Relaxed structures from a DFT study of BuPO3H2 adsorbed on Si0.5Ge0.5(100)-(2×1), with one H on each dimer atom

They can include metastable forms and reference structures, such as a clean host or a free molecule. Learned potentials proposed many of the starting structures, and made any amorphous part.

A slab (C4Ge56H59O3PSi56), relaxed in r2SCAN+rVV10 with the first 64 atoms held:
179
Lattice="15.6507 0 0 0 15.6507 0 0 0 35" pbc="T T F"
H 3.106 1.932 5.044
H 12.511 1.949 5.015
H 0.802 1.977 5.049
H 4.72 1.985 5.044
H 7.021 1.953 5.046
H 8.6 1.961 5.017
H 10.97 1.971 5.021
H 14.876 1.952 5.017
H 0.786 5.855 5
H 3.148 5.877 5.029
H 4.722 5.863 5.037
H 7.016 5.871 5.036
H 8.607 5.855 5.006
H 10.966 5.875 5.018
H 12.543 5.861 5.042
H 14.841 5.87 5.036
H 0.775 9.786 5.017
H 3.144 9.796 5.021
H 4.685 9.774 5.015
H 7.051 9.777 5.017
H 8.627 9.803 5.049
H 10.931 9.757 5.044
H 12.545 9.81 5.044
H 14.847 9.778 5.046
H 0.782 13.68 5.006
H 3.14 13.701 5.018
H 4.718 13.687 5.042
H 7.015 13.696 5.036
H 8.612 13.68 5
H 10.973 13.703 5.029
H 12.547 13.688 5.037
H 14.841 13.697 5.036
Si 1.956 1.956 5.959
Si 5.869 1.956 5.959
Ge 9.782 1.956 5.959
Ge 13.694 1.956 5.959
Ge 1.956 5.869 5.959
Si 5.869 5.869 5.959
Ge 9.782 5.869 5.959
Si 13.694 5.869 5.959
Ge 1.956 9.782 5.959
Ge 5.869 9.782 5.959
Si 9.782 9.782 5.959
Si 13.694 9.782 5.959
Ge 1.956 13.694 5.959
Si 5.869 13.694 5.959
Ge 9.782 13.694 5.959
Si 13.694 13.694 5.959
Ge 1.956 0 7.343
Si 5.869 0 7.343
Si 9.782 0 7.343
Si 13.694 0 7.343
Si 1.956 3.913 7.343
Ge 5.869 3.913 7.343
Ge 9.782 3.913 7.343
Ge 13.694 3.913 7.343
Si 1.956 7.825 7.343
Si 5.869 7.825 7.343
Ge 9.782 7.825 7.343
Si 13.694 7.825 7.343
Ge 1.956 11.738 7.343
Ge 5.869 11.738 7.343
Si 9.782 11.738 7.343
Ge 13.694 11.738 7.343
Ge 0.025 3.915 8.74
Si 11.736 3.931 8.705
Si 3.896 3.957 8.695
Ge 0.001 7.823 8.724
Si 3.908 7.783 8.687
Si 11.77 7.807 8.697
Ge 7.85 11.745 8.742
Si 3.911 11.754 8.725
Si 11.72 11.78 8.711
Si 3.944 15.622 8.681
Ge 7.825 15.647 8.723
Si 11.733 15.601 8.664
Ge 7.822 3.953 8.787
Ge 7.795 7.79 8.761
Ge 15.647 11.783 8.791
Ge 15.621 15.613 8.762
Ge 11.757 1.933 9.983
Ge 3.939 1.954 9.984
Ge 3.893 9.764 10.041
Ge 11.795 9.784 10.033
Si 15.629 1.949 10.056
Si 7.802 1.957 10.059
Si 3.957 5.866 10.112
Ge 11.738 5.865 10.143
Si 7.8 9.778 10.055
Si 15.635 9.784 10.064
Si 11.746 13.712 10.109
Si 7.794 5.878 10.23
Ge 15.643 5.87 10.22
Ge 3.945 13.706 10.153
Ge 7.81 13.698 10.228
Si 15.621 13.707 10.239
Ge 1.95 1.924 11.359
Si 5.875 1.931 11.358
Ge 9.773 1.951 11.363
Si 13.697 1.963 11.353
Si 5.87 9.791 11.362
Ge 9.774 9.754 11.366
Si 13.759 9.769 11.419
Ge 1.888 9.787 11.458
Si 13.635 13.739 11.542
Si 13.657 5.846 11.6
Ge 2.044 5.857 11.581
Si 5.848 5.892 11.576
Ge 9.759 5.902 11.637
Ge 1.967 13.726 11.621
Si 5.857 13.686 11.649
Ge 9.837 13.696 11.615
Si 5.869 0.104 12.847
Si 13.704 0.119 12.815
Si 13.673 3.799 12.828
Si 5.887 7.941 12.817
Si 13.675 7.882 12.831
Ge 13.653 11.698 12.848
Si 1.943 0.117 12.905
Ge 9.779 0.106 12.947
Ge 1.979 3.795 12.913
Ge 5.842 3.812 12.851
Ge 9.806 3.809 12.933
Si 9.766 7.948 12.916
Si 5.831 11.615 12.853
Ge 9.794 11.617 12.932
Ge 1.976 7.877 12.959
Ge 1.986 11.682 12.993
Ge 3.922 0.719 14.122
Si 7.77 0.698 14.114
Si 15.625 0.702 14.057
Ge 11.807 0.763 14.144
Si 3.927 3.163 14.131
Si 11.798 3.207 14.11
Ge 15.599 3.152 14.104
Si 7.799 8.52 14.073
Ge 11.752 8.544 14.13
Ge 7.763 10.974 14.127
Si 11.757 10.993 14.136
Ge 7.8 3.147 14.16
Si 15.582 7.587 14.163
Ge 3.997 8.581 14.161
Si 3.969 11.026 14.172
Ge 15.596 11.993 14.273
H 15.559 6.173 14.637
H 15.581 13.487 14.639
H 7.725 0.164 15.507
H 15.575 0.2 15.461
H 3.964 3.691 15.527
H 11.845 3.753 15.499
H 7.75 7.981 15.466
O 15.487 8.549 15.532
H 11.798 11.503 15.539
H 3.959 0.159 15.552
H 11.869 0.218 15.58
H 7.753 3.677 15.603
H 15.559 3.671 15.551
H 4.124 7.984 15.578
H 11.787 7.986 15.562
H 15.451 11.224 15.578
H 7.731 11.491 15.575
H 4.076 11.571 15.551
O 1.942 9.827 16.283
H 2.497 7.383 16.723
P 0.925 8.829 16.651
O 1.555 7.383 16.939
H 13.862 8.006 17.509
H 15.104 10.162 17.888
C 15.568 9.189 18.081
C 14.506 8.13 18.384
H 14.989 7.163 18.555
H 0.6 9.324 18.925
H 11.905 7.353 19.003
H 13.188 9.474 19.419
C 13.649 8.496 19.591
C 12.57 7.458 19.863
H 13.01 6.478 20.061
H 14.29 8.608 20.471
H 11.96 7.731 20.725

The free adsorbate (C4H11O3P), relaxed in r2SCAN+rVV10:
19
C4H11O3P
C 2.999 0.071 0.299
C 1.656 -0.551 0.655
C 0.498 0.099 -0.095
C -0.85 -0.527 0.261
P -2.207 0.209 -0.639
O -2.153 0.199 -2.106
O -3.477 -0.554 -0.03
O -2.283 1.682 -0.012
H 3.206 -0.03 -0.769
H 3.011 1.137 0.537
H 3.816 -0.402 0.844
H 1.48 -0.464 1.733
H 1.672 -1.623 0.433
H 0.473 1.169 0.132
H 0.662 0.013 -1.173
H -0.86 -1.595 0.024
H -1.063 -0.432 1.33
H -4.124 -0.731 -0.721
H -2.456 2.331 -0.703
